Relaxed structures from a DFT study of Al on Ir's site at the coherent twin boundary on (111) in Ir (Fm-3m)

They can include metastable forms and reference structures, such as a clean host or a free molecule. Learned potentials proposed many of the starting structures, and made any amorphous part.

A guest at one site (AlIr191), relaxed in r2SCAN:
192
Lattice="8.1569 -4.7094 0 0 9.4187 0 0 0 35.5277" pbc="T T T"
Ir 4.078 -2.355 -0.002
Ir 6.797 -2.354 -0.002
Ir 2.719 0.001 -0.001
Ir 5.44 -0.001 0.002
Ir 1.36 2.354 -0.001
Ir 4.078 2.354 -0.001
Ir 6.798 2.355 -0.002
Ir -0.001 4.709 -0.002
Ir 2.719 4.712 0.002
Ir 5.438 4.709 -0.002
Ir 8.155 4.708 0.002
Ir 1.36 7.064 -0.002
Ir 5.438 -3.14 2.217
Ir 1.359 -0.783 2.217
Ir 4.078 -0.783 2.217
Ir 6.8 -0.787 2.227
Ir 0.001 1.569 2.217
Ir 2.719 1.57 2.225
Ir 5.437 1.569 2.217
Ir 1.361 3.924 2.217
Ir 4.077 3.924 2.217
Ir 6.794 3.923 2.227
Ir 0 6.279 2.217
Ir 2.719 6.283 2.227
Ir 6.8 -3.92 4.445
Ir 5.433 -1.57 4.445
Ir 8.149 -1.565 4.43
Ir 1.361 0.786 4.448
Ir 4.076 0.786 4.448
Ir 6.795 0.789 4.445
Ir 2.719 3.137 4.448
Ir 5.446 3.144 4.43
Ir 1.357 5.49 4.445
Ir 4.081 5.49 4.445
Ir 0.005 7.849 4.445
Ir 2.719 7.84 4.43
Ir 6.8 -2.352 6.653
Ir 0.006 0.004 6.655
Ir 2.719 0.007 6.668
Ir 5.432 0.004 6.655
Ir 8.156 -0.004 6.653
Ir 1.365 2.351 6.668
Ir 4.072 2.351 6.668
Ir 6.794 2.357 6.653
Ir 2.719 4.702 6.655
Ir 5.439 4.706 6.653
Ir 1.363 7.065 6.653
Ir 4.075 7.065 6.653
Ir 5.438 -3.14 8.878
Ir 1.355 -0.775 8.878
Ir 4.083 -0.775 8.878
Ir 6.798 -0.785 8.878
Ir 0.006 1.561 8.878
Al 2.719 1.57 8.878
Ir 5.432 1.561 8.878
Ir 1.37 3.924 8.878
Ir 4.068 3.924 8.878
Ir 6.797 3.924 8.878
Ir 0 6.279 8.878
Ir 2.719 6.28 8.878
Ir 6.8 -2.352 11.104
Ir 0.006 0.004 11.102
Ir 2.719 0.007 11.089
Ir 5.432 0.004 11.102
Ir 8.156 -0.004 11.104
Ir 1.365 2.351 11.089
Ir 4.072 2.351 11.089
Ir 6.794 2.357 11.104
Ir 2.719 4.702 11.102
Ir 5.439 4.706 11.104
Ir 1.363 7.065 11.104
Ir 4.075 7.065 11.104
Ir 6.8 -3.92 13.312
Ir 5.433 -1.57 13.312
Ir 8.149 -1.565 13.327
Ir 1.361 0.786 13.309
Ir 4.076 0.786 13.309
Ir 6.795 0.789 13.312
Ir 2.719 3.137 13.309
Ir 5.446 3.144 13.327
Ir 1.357 5.49 13.312
Ir 4.081 5.49 13.312
Ir 0.005 7.849 13.312
Ir 2.719 7.84 13.327
Ir 5.438 -3.14 15.54
Ir 1.359 -0.783 15.54
Ir 4.078 -0.783 15.54
Ir 6.8 -0.787 15.53
Ir 0.001 1.569 15.54
Ir 2.719 1.57 15.531
Ir 5.437 1.569 15.54
Ir 1.361 3.924 15.54
Ir 4.077 3.924 15.54
Ir 6.794 3.923 15.53
Ir 0 6.279 15.54
Ir 2.719 6.283 15.53
Ir 4.078 -2.355 17.759
Ir 6.797 -2.354 17.759
Ir 2.719 0.001 17.758
Ir 5.44 -0.001 17.755
Ir 1.36 2.354 17.758
Ir 4.078 2.354 17.758
Ir 6.798 2.355 17.759
Ir -0.001 4.709 17.759
Ir 2.719 4.712 17.755
Ir 5.438 4.709 17.759
Ir 8.155 4.708 17.755
Ir 1.36 7.064 17.759
Ir 6.797 -3.924 19.978
Ir 2.719 -1.569 19.979
Ir 5.438 -1.57 19.978
Ir 1.361 0.786 19.98
Ir 4.077 0.786 19.98
Ir 6.798 0.785 19.978
Ir 0 3.139 19.979
Ir 2.719 3.138 19.98
Ir 5.437 3.139 19.979
Ir 1.359 5.494 19.978
Ir 4.079 5.494 19.978
Ir 0 7.849 19.978
Ir 5.438 -3.14 22.203
Ir 1.359 -0.785 22.203
Ir 4.078 -0.785 22.203
Ir 6.797 -0.785 22.201
Ir 0 1.57 22.203
Ir 2.719 1.57 22.204
Ir 5.438 1.57 22.203
Ir 1.359 3.925 22.203
Ir 4.079 3.925 22.203
Ir 6.798 3.925 22.201
Ir 0 6.279 22.203
Ir 2.719 6.279 22.201
Ir 4.078 -2.355 24.412
Ir 6.797 -2.355 24.412
Ir -0.001 0 24.412
Ir 2.719 0 24.412
Ir 5.439 0 24.412
Ir 1.36 2.355 24.412
Ir 4.078 2.355 24.412
Ir 6.797 2.355 24.412
Ir 0 4.709 24.412
Ir 2.719 4.71 24.412
Ir 5.438 4.709 24.412
Ir 1.36 7.064 24.412
Ir 6.797 -3.924 26.642
Ir 2.719 -1.57 26.642
Ir 5.438 -1.57 26.642
Ir 1.36 0.785 26.642
Ir 4.078 0.785 26.642
Ir 6.798 0.785 26.642
Ir 0 3.139 26.642
Ir 2.719 3.139 26.642
Ir 5.438 3.139 26.642
Ir 1.359 5.494 26.642
Ir 4.079 5.494 26.642
Ir 0 7.849 26.642
Ir 4.078 -2.355 28.872
Ir 6.797 -2.355 28.872
Ir -0.001 0 28.872
Ir 2.719 0 28.873
Ir 5.439 0 28.872
Ir 1.36 2.355 28.873
Ir 4.078 2.355 28.873
Ir 6.797 2.355 28.872
Ir 0 4.709 28.872
Ir 2.719 4.71 28.872
Ir 5.438 4.709 28.872
Ir 1.36 7.064 28.872
Ir 5.438 -3.14 31.081
Ir 1.359 -0.785 31.081
Ir 4.078 -0.785 31.081
Ir 6.797 -0.785 31.084
Ir 0 1.57 31.081
Ir 2.719 1.57 31.08
Ir 5.438 1.57 31.081
Ir 1.359 3.925 31.081
Ir 4.079 3.925 31.081
Ir 6.798 3.925 31.084
Ir 0 6.279 31.081
Ir 2.719 6.279 31.084
Ir 6.797 -3.924 33.307
Ir 2.719 -1.569 33.306
Ir 5.438 -1.57 33.307
Ir 1.361 0.786 33.304
Ir 4.077 0.786 33.304
Ir 6.798 0.785 33.307
Ir 0 3.139 33.306
Ir 2.719 3.138 33.304
Ir 5.437 3.139 33.306
Ir 1.359 5.494 33.307
Ir 4.079 5.494 33.307
Ir 0 7.849 33.307

A guest at one site (AlIr191), relaxed in r2SCAN:
192
Lattice="8.1569 -4.7094 0 0 9.4187 0 0 0 35.5277" pbc="T T T"
Ir 4.082 -2.357 0.007
Ir 0 0 0.001
Ir 5.438 0 -0.003
Ir 4.075 2.353 0.007
Ir 0 4.713 0.007
Ir 2.719 4.709 -0.003
Ir 5.434 -3.137 2.209
Ir 1.357 -0.784 2.219
Ir 4.075 -0.781 2.22
Ir 6.796 -0.79 2.22
Ir 0 1.567 2.219
Ir 2.723 1.572 2.209
Ir 5.443 1.571 2.22
Ir 1.361 3.919 2.22
Ir 4.082 3.928 2.22
Ir 6.8 3.926 2.219
Ir 0 6.274 2.209
Ir 2.714 6.281 2.22
Ir 6.8 -3.926 4.442
Ir 2.714 -1.567 4.448
Ir 5.435 -1.571 4.444
Ir 1.356 0.783 4.442
Ir 4.078 0.788 4.444
Ir 6.8 0.783 4.444
Ir 0 3.134 4.448
Ir 2.722 3.138 4.444
Ir 5.443 3.142 4.448
Ir 1.357 5.493 4.444
Ir 4.078 5.497 4.444
Ir 0 7.852 4.442
Ir 5.438 0 6.649
Ir 2.719 4.709 6.649
Ir 4.079 -2.355 6.652
Ir 6.807 -2.372 6.65
Al 0 0 6.672
Ir 2.699 0 6.65
Ir 1.35 2.337 6.65
Ir 4.078 2.354 6.652
Ir 6.808 2.372 6.65
Ir 0 4.71 6.652
Ir 5.458 4.71 6.65
Ir 1.349 7.081 6.65
Ir 5.442 -3.142 8.874
Ir 1.362 -0.786 8.871
Ir 4.077 -0.786 8.876
Ir 6.799 -0.785 8.876
Ir 0 1.573 8.871
Ir 2.715 1.567 8.874
Ir 5.437 1.571 8.876
Ir 1.358 3.924 8.876
Ir 4.08 3.923 8.876
Ir 6.795 3.923 8.871
Ir 0 6.284 8.874
Ir 2.719 6.281 8.876
Ir 4.078 -2.354 11.109
Ir 6.794 -2.356 11.107
Ir 0 0 11.084
Ir 2.72 0.003 11.107
Ir 5.438 0 11.106
Ir 1.363 2.354 11.107
Ir 4.079 2.355 11.109
Ir 6.8 2.352 11.107
Ir 0 4.709 11.109
Ir 2.719 4.709 11.106
Ir 5.437 4.713 11.107
Ir 1.357 7.062 11.107
Ir 6.799 -3.926 13.313
Ir 2.718 -1.569 13.316
Ir 5.438 -1.57 13.314
Ir 1.358 0.784 13.313
Ir 4.078 0.785 13.314
Ir 6.798 0.785 13.314
Ir 0 3.139 13.316
Ir 2.719 3.139 13.314
Ir 5.439 3.14 13.316
Ir 1.359 5.495 13.314
Ir 4.079 5.494 13.314
Ir 0 7.851 13.313
Ir 5.438 -3.139 15.539
Ir 1.359 -0.785 15.539
Ir 4.079 -0.785 15.538
Ir 6.797 -0.784 15.538
Ir 0 1.57 15.539
Ir 2.719 1.57 15.539
Ir 5.438 1.569 15.538
Ir 1.36 3.925 15.538
Ir 4.078 3.925 15.538
Ir 6.798 3.925 15.539
Ir 0 6.279 15.539
Ir 2.719 6.278 15.538
Ir 4.079 -2.355 17.758
Ir 6.798 -2.355 17.76
Ir 0 0 17.76
Ir 2.719 0 17.76
Ir 5.438 0 17.758
Ir 1.359 2.354 17.76
Ir 4.078 2.354 17.758
Ir 6.798 2.355 17.76
Ir 0 4.71 17.758
Ir 2.719 4.709 17.758
Ir 5.438 4.709 17.76
Ir 1.359 7.064 17.76
Ir 6.797 -3.924 19.98
Ir 2.719 -1.57 19.979
Ir 5.438 -1.57 19.979
Ir 1.36 0.785 19.98
Ir 4.079 0.785 19.979
Ir 6.797 0.785 19.979
Ir 0 3.14 19.979
Ir 2.719 3.14 19.979
Ir 5.438 3.139 19.979
Ir 1.36 5.494 19.979
Ir 4.078 5.494 19.979
Ir 0 7.849 19.98
Ir 5.438 -3.14 22.203
Ir 1.359 -0.785 22.204
Ir 4.079 -0.785 22.203
Ir 6.797 -0.785 22.203
Ir 0 1.57 22.204
Ir 2.719 1.57 22.203
Ir 5.438 1.57 22.203
Ir 1.359 3.925 22.203
Ir 4.078 3.924 22.203
Ir 6.798 3.925 22.204
Ir 0 6.279 22.203
Ir 2.719 6.279 22.203
Ir 4.079 -2.355 24.413
Ir 6.797 -2.354 24.413
Ir 0 0 24.412
Ir 2.719 0 24.413
Ir 5.438 0 24.413
Ir 1.36 2.355 24.413
Ir 4.078 2.355 24.413
Ir 6.797 2.354 24.413
Ir 0 4.709 24.413
Ir 2.719 4.709 24.413
Ir 5.438 4.709 24.413
Ir 1.36 7.064 24.413
Ir 6.798 -3.925 26.643
Ir 2.719 -1.57 26.642
Ir 5.438 -1.57 26.643
Ir 1.359 0.785 26.643
Ir 4.078 0.785 26.643
Ir 6.797 0.785 26.643
Ir 0 3.14 26.642
Ir 2.719 3.139 26.643
Ir 5.438 3.14 26.642
Ir 1.36 5.495 26.643
Ir 4.079 5.494 26.643
Ir 0 7.849 26.643
Ir 4.078 -2.354 28.874
Ir 6.797 -2.354 28.872
Ir 0 0 28.872
Ir 2.72 0 28.872
Ir 5.438 0 28.872
Ir 1.36 2.355 28.872
Ir 4.079 2.355 28.874
Ir 6.797 2.354 28.872
Ir 0 4.709 28.874
Ir 2.719 4.709 28.872
Ir 5.437 4.709 28.872
Ir 1.36 7.064 28.872
Ir 5.438 -3.14 31.082
Ir 1.358 -0.784 31.079
Ir 4.078 -0.785 31.083
Ir 6.797 -0.785 31.083
Ir 0 1.569 31.079
Ir 2.719 1.57 31.082
Ir 5.438 1.57 31.083
Ir 1.36 3.924 31.083
Ir 4.078 3.925 31.083
Ir 6.798 3.925 31.079
Ir 0 6.28 31.082
Ir 2.719 6.279 31.083
Ir 6.798 -3.925 33.305
Ir 2.72 -1.57 33.307
Ir 5.437 -1.57 33.305
Ir 1.359 0.785 33.305
Ir 4.079 0.786 33.305
Ir 6.798 0.784 33.305
Ir 0 3.141 33.307
Ir 2.72 3.139 33.305
Ir 5.437 3.139 33.307
Ir 1.359 5.494 33.305
Ir 4.078 5.495 33.305
Ir 0 7.849 33.305
Ir 6.798 -2.354 35.522
Ir 2.719 -0.001 35.522
Ir 1.359 2.356 35.522
Ir 6.796 2.355 35.522
Ir 5.437 4.708 35.522
Ir 1.361 7.064 35.522

A guest at one site (AlIr191), relaxed in r2SCAN:
192
Lattice="8.1569 -4.7094 0 0 9.4187 0 0 0 35.5277" pbc="T T T"
Ir 0.002 0.001 -0.002
Ir 2.717 0.001 -0.002
Ir 5.435 0.004 0
Ir 8.155 -0.005 0
Ir 1.359 2.352 -0.002
Ir 6.803 2.356 0
Ir 2.721 4.704 0
Ir 5.441 4.713 0
Ir 4.073 7.065 0
Ir 5.439 -3.136 2.22
Ir 1.359 -0.781 2.219
Ir 4.074 -0.782 2.223
Ir 6.794 -0.787 2.22
Ir 0.004 1.568 2.219
Ir 2.715 1.568 2.219
Ir 5.437 1.574 2.22
Ir 1.359 3.919 2.223
Ir 4.081 3.922 2.22
Ir 6.802 3.927 2.223
Ir 0.004 6.278 2.22
Ir 2.715 6.278 2.22
Ir 6.814 -3.924 4.44
Ir 2.71 -1.556 4.44
Ir 5.437 -1.569 4.44
Al 1.359 0.785 4.431
Ir 4.062 0.785 4.44
Ir 6.797 0.785 4.441
Ir 0.008 3.125 4.44
Ir 2.711 3.125 4.44
Ir 5.439 3.14 4.44
Ir 1.359 5.493 4.44
Ir 4.078 5.494 4.441
Ir 0.009 7.863 4.44
Ir 4.081 -2.352 6.645
Ir 6.802 -2.358 6.641
Ir 0.01 0.006 6.644
Ir 2.709 0.006 6.644
Ir 5.437 -0.004 6.645
Ir 1.359 2.344 6.644
Ir 4.073 2.352 6.641
Ir 6.795 2.358 6.645
Ir 0.004 4.71 6.645
Ir 2.715 4.71 6.645
Ir 5.439 4.706 6.645
Ir 1.359 7.07 6.641
Ir 8.156 -3.139 8.879
Ir 4.078 -0.785 8.889
Ir 6.802 -0.785 8.874
Ir 2.72 1.57 8.879
Ir 5.435 1.566 8.874
Ir 8.155 1.574 8.874
Ir 1.359 3.924 8.889
Ir 4.074 3.924 8.874
Ir 6.797 3.925 8.889
Ir 2.721 6.283 8.874
Ir 5.44 6.275 8.874
Ir 1.359 8.632 8.879
Ir 4.081 -2.354 11.106
Ir 6.797 -2.355 11.107
Ir 0 0 11.108
Ir 2.719 0 11.108
Ir 5.438 -0.002 11.106
Ir 1.359 2.355 11.108
Ir 4.078 2.355 11.107
Ir 6.795 2.355 11.106
Ir 0.002 4.711 11.106
Ir 2.717 4.711 11.106
Ir 5.438 4.707 11.106
Ir 1.359 7.064 11.107
Ir 6.797 -3.924 13.317
Ir 2.719 -1.57 13.317
Ir 5.438 -1.57 13.316
Ir 1.359 0.785 13.316
Ir 4.078 0.785 13.317
Ir 6.797 0.785 13.312
Ir 0 3.139 13.317
Ir 2.719 3.139 13.317
Ir 5.438 3.14 13.316
Ir 1.359 5.494 13.316
Ir 4.078 5.494 13.312
Ir 0 7.849 13.317
Ir 5.438 -3.139 15.54
Ir 1.359 -0.785 15.539
Ir 4.079 -0.785 15.54
Ir 6.797 -0.785 15.54
Ir 0 1.57 15.539
Ir 2.719 1.57 15.539
Ir 5.437 1.57 15.54
Ir 1.359 3.926 15.54
Ir 4.078 3.924 15.54
Ir 6.796 3.924 15.54
Ir 0 6.28 15.54
Ir 2.719 6.28 15.54
Ir 4.079 -2.355 17.76
Ir 6.797 -2.355 17.76
Ir 0 0 17.76
Ir 2.719 0 17.76
Ir 5.438 0 17.76
Ir 1.359 2.355 17.76
Ir 4.078 2.355 17.76
Ir 6.797 2.354 17.76
Ir 0 4.71 17.76
Ir 2.719 4.71 17.76
Ir 5.438 4.709 17.76
Ir 1.359 7.064 17.76
Ir 6.797 -3.924 19.98
Ir 2.719 -1.57 19.98
Ir 5.438 -1.57 19.981
Ir 1.359 0.785 19.982
Ir 4.078 0.785 19.98
Ir 6.797 0.785 19.98
Ir 0 3.14 19.98
Ir 2.719 3.14 19.98
Ir 5.438 3.14 19.981
Ir 1.359 5.494 19.981
Ir 4.078 5.494 19.98
Ir 0 7.849 19.98
Ir 5.438 -3.14 22.204
Ir 1.359 -0.785 22.204
Ir 4.079 -0.785 22.204
Ir 6.797 -0.785 22.204
Ir 0 1.57 22.204
Ir 2.719 1.57 22.204
Ir 5.438 1.57 22.204
Ir 1.359 3.925 22.204
Ir 4.078 3.924 22.204
Ir 6.797 3.924 22.204
Ir 0 6.279 22.204
Ir 2.719 6.279 22.204
Ir 4.078 -2.355 24.413
Ir 6.797 -2.354 24.413
Ir 0 0 24.412
Ir 2.719 0 24.412
Ir 5.438 0 24.413
Ir 1.359 2.354 24.412
Ir 4.079 2.355 24.413
Ir 6.797 2.355 24.413
Ir 0 4.709 24.413
Ir 2.719 4.709 24.413
Ir 5.438 4.709 24.413
Ir 1.359 7.063 24.413
Ir 6.797 -3.924 26.642
Ir 2.719 -1.57 26.642
Ir 5.438 -1.57 26.645
Ir 1.359 0.785 26.642
Ir 4.079 0.785 26.642
Ir 6.797 0.785 26.642
Ir 0 3.14 26.642
Ir 2.719 3.14 26.642
Ir 5.438 3.14 26.645
Ir 1.359 5.494 26.645
Ir 4.078 5.494 26.642
Ir 0 7.849 26.642
Ir 4.079 -2.355 28.874
Ir 6.798 -2.355 28.872
Ir 0.001 0 28.871
Ir 2.718 0 28.871
Ir 5.438 0 28.874
Ir 1.359 2.354 28.871
Ir 4.078 2.354 28.872
Ir 6.797 2.355 28.874
Ir 0 4.71 28.874
Ir 2.719 4.71 28.874
Ir 5.438 4.709 28.874
Ir 1.359 7.064 28.872
Ir 5.438 -3.139 31.081
Ir 1.359 -0.784 31.081
Ir 4.079 -0.785 31.084
Ir 6.797 -0.785 31.081
Ir 0 1.57 31.081
Ir 2.718 1.57 31.081
Ir 5.438 1.57 31.081
Ir 1.359 3.926 31.084
Ir 4.079 3.924 31.081
Ir 6.796 3.924 31.084
Ir 0 6.279 31.081
Ir 2.718 6.279 31.081
Ir 6.797 -3.925 33.301
Ir 2.72 -1.57 33.301
Ir 5.441 -1.572 33.312
Ir 1.359 0.785 33.309
Ir 4.079 0.784 33.301
Ir 6.797 0.785 33.305
Ir 0 3.14 33.301
Ir 2.718 3.14 33.301
Ir 5.435 3.138 33.312
Ir 1.359 5.498 33.312
Ir 4.078 5.494 33.305
Ir -0.001 7.849 33.301
Ir 6.793 -2.352 35.515
Ir 4.083 2.357 35.515
Ir 1.359 7.059 35.515

A guest at one site (AlIr191), relaxed in r2SCAN:
192
Lattice="8.1569 -4.7094 0 0 9.4187 0 0 0 35.5277" pbc="T T T"
Ir 6.798 -2.351 0
Ir 0.005 0.003 0.004
Ir 2.719 0.005 -0.001
Ir 5.433 0.003 0.004
Ir 8.154 -0.003 0
Ir 1.364 2.352 -0.001
Ir 4.074 2.352 -0.001
Ir 6.797 2.359 0
Ir 2.719 4.703 0.004
Ir 5.441 4.707 0
Ir 1.363 7.063 0
Ir 4.075 7.063 0
Ir 5.438 -3.14 2.217
Ir 1.367 -0.771 2.216
Ir 4.071 -0.771 2.216
Ir 6.797 -0.785 2.217
Ir 0.016 1.569 2.216
Al 2.719 1.57 2.216
Ir 5.422 1.569 2.216
Ir 1.368 3.911 2.216
Ir 4.07 3.911 2.216
Ir 6.797 3.924 2.217
Ir 0 6.279 2.217
Ir 2.719 6.279 2.217
Ir 2.719 -1.564 4.433
Ir 5.441 -1.567 4.437
Ir 1.362 0.787 4.437
Ir 4.076 0.787 4.437
Ir 6.796 0.781 4.437
Ir 0.005 3.137 4.433
Ir 2.719 3.136 4.437
Ir 5.433 3.137 4.433
Ir 8.154 3.142 4.437
Ir 1.363 5.495 4.437
Ir 4.075 5.495 4.437
Ir 6.798 5.49 4.437
Ir 6.801 -2.359 6.645
Ir 4.08 -2.349 6.645
Ir 2.719 0.003 6.647
Ir 1.362 2.353 6.647
Ir 4.076 2.353 6.647
Ir 6.794 2.351 6.645
Ir 0.005 4.708 6.645
Ir 5.432 4.708 6.645
Ir 1.358 7.069 6.645
Ir 5.444 -0.003 6.657
Ir 2.719 4.716 6.657
Ir 8.151 4.706 6.657
Ir 5.438 -3.14 8.878
Ir 1.36 -0.785 8.881
Ir 4.078 -0.785 8.881
Ir 6.793 -0.782 8.87
Ir 0 1.57 8.881
Ir 2.719 1.57 8.873
Ir 5.438 1.57 8.881
Ir 1.359 3.924 8.881
Ir 4.079 3.924 8.881
Ir 6.802 3.927 8.87
Ir 0 6.279 8.878
Ir 2.719 6.274 8.87
Ir 6.797 -2.353 11.106
Ir 0 0 11.109
Ir 2.719 0 11.107
Ir 5.438 0 11.109
Ir 8.155 0 11.106
Ir 1.359 2.355 11.107
Ir 4.079 2.355 11.107
Ir 6.798 2.357 11.106
Ir 2.719 4.709 11.109
Ir 5.44 4.709 11.106
Ir 1.361 7.062 11.106
Ir 4.077 7.062 11.106
Ir 6.797 -3.925 13.316
Ir 2.719 -1.57 13.315
Ir 5.438 -1.57 13.316
Ir 1.359 0.785 13.317
Ir 4.079 0.785 13.317
Ir 6.798 0.785 13.316
Ir 0 3.14 13.315
Ir 2.719 3.14 13.317
Ir 5.438 3.14 13.315
Ir 1.36 5.495 13.316
Ir 4.078 5.495 13.316
Ir 0 7.849 13.316
Ir 5.438 -3.14 15.54
Ir 1.36 -0.785 15.54
Ir 4.078 -0.785 15.54
Ir 6.797 -0.785 15.538
Ir 0 1.57 15.54
Ir 2.719 1.57 15.539
Ir 5.438 1.57 15.54
Ir 1.359 3.924 15.54
Ir 4.079 3.924 15.54
Ir 6.798 3.925 15.538
Ir 0 6.279 15.54
Ir 2.719 6.279 15.538
Ir 4.078 -2.355 17.76
Ir 6.798 -2.355 17.76
Ir 0 0 17.761
Ir 2.719 0 17.76
Ir 5.438 0 17.761
Ir 1.36 2.355 17.76
Ir 4.078 2.355 17.76
Ir 6.797 2.355 17.76
Ir 0 4.709 17.76
Ir 2.719 4.71 17.761
Ir 5.438 4.709 17.76
Ir 1.36 7.064 17.76
Ir 6.797 -3.925 19.981
Ir 2.719 -1.57 19.981
Ir 5.438 -1.57 19.981
Ir 1.359 0.785 19.98
Ir 4.079 0.785 19.98
Ir 6.797 0.785 19.981
Ir 0 3.14 19.981
Ir 2.719 3.14 19.98
Ir 5.438 3.14 19.981
Ir 1.36 5.494 19.981
Ir 4.078 5.494 19.981
Ir 0 7.849 19.981
Ir 5.438 -3.14 22.204
Ir 1.36 -0.785 22.204
Ir 4.078 -0.785 22.204
Ir 6.797 -0.785 22.204
Ir 0 1.57 22.204
Ir 2.719 1.57 22.203
Ir 5.438 1.57 22.204
Ir 1.359 3.924 22.204
Ir 4.079 3.924 22.204
Ir 6.797 3.925 22.204
Ir 0 6.279 22.204
Ir 2.719 6.279 22.204
Ir 4.078 -2.355 24.413
Ir 6.797 -2.355 24.413
Ir 0 0 24.414
Ir 2.719 0 24.412
Ir 5.438 0 24.414
Ir 1.359 2.355 24.412
Ir 4.079 2.355 24.412
Ir 6.798 2.355 24.413
Ir 0 4.71 24.413
Ir 2.719 4.71 24.414
Ir 5.438 4.71 24.413
Ir 1.359 7.064 24.413
Ir 6.797 -3.924 26.644
Ir 2.719 -1.569 26.643
Ir 5.438 -1.57 26.644
Ir 1.36 0.785 26.641
Ir 4.078 0.785 26.641
Ir 6.797 0.785 26.644
Ir 0.001 3.139 26.643
Ir 2.719 3.139 26.641
Ir 5.437 3.139 26.643
Ir 1.359 5.494 26.644
Ir 4.079 5.494 26.644
Ir 0 7.849 26.644
Ir 4.078 -2.355 28.872
Ir 6.797 -2.354 28.872
Ir 2.719 0.001 28.873
Ir 5.44 -0.001 28.875
Ir 1.36 2.354 28.873
Ir 4.078 2.354 28.873
Ir 6.798 2.355 28.872
Ir -0.001 4.709 28.872
Ir 2.719 4.712 28.875
Ir 5.438 4.709 28.872
Ir 8.155 4.708 28.875
Ir 1.36 7.064 28.872
Ir 5.438 -3.14 31.081
Ir 1.359 -0.785 31.078
Ir 4.079 -0.785 31.078
Ir 6.801 -0.787 31.089
Ir 0 1.569 31.078
Ir 2.719 1.57 31.085
Ir 5.438 1.569 31.078
Ir 1.36 3.925 31.078
Ir 4.078 3.925 31.078
Ir 6.794 3.923 31.089
Ir 0 6.279 31.081
Ir 2.719 6.283 31.089
Ir 6.801 -3.92 33.307
Ir 5.432 -1.569 33.307
Ir 8.152 -1.567 33.295
Ir 1.361 0.786 33.306
Ir 4.077 0.786 33.306
Ir 6.794 0.789 33.307
Ir 2.719 3.137 33.306
Ir 5.442 3.142 33.295
Ir 1.358 5.489 33.307
Ir 4.08 5.489 33.307
Ir 0.006 7.85 33.307
Ir 2.719 7.844 33.295
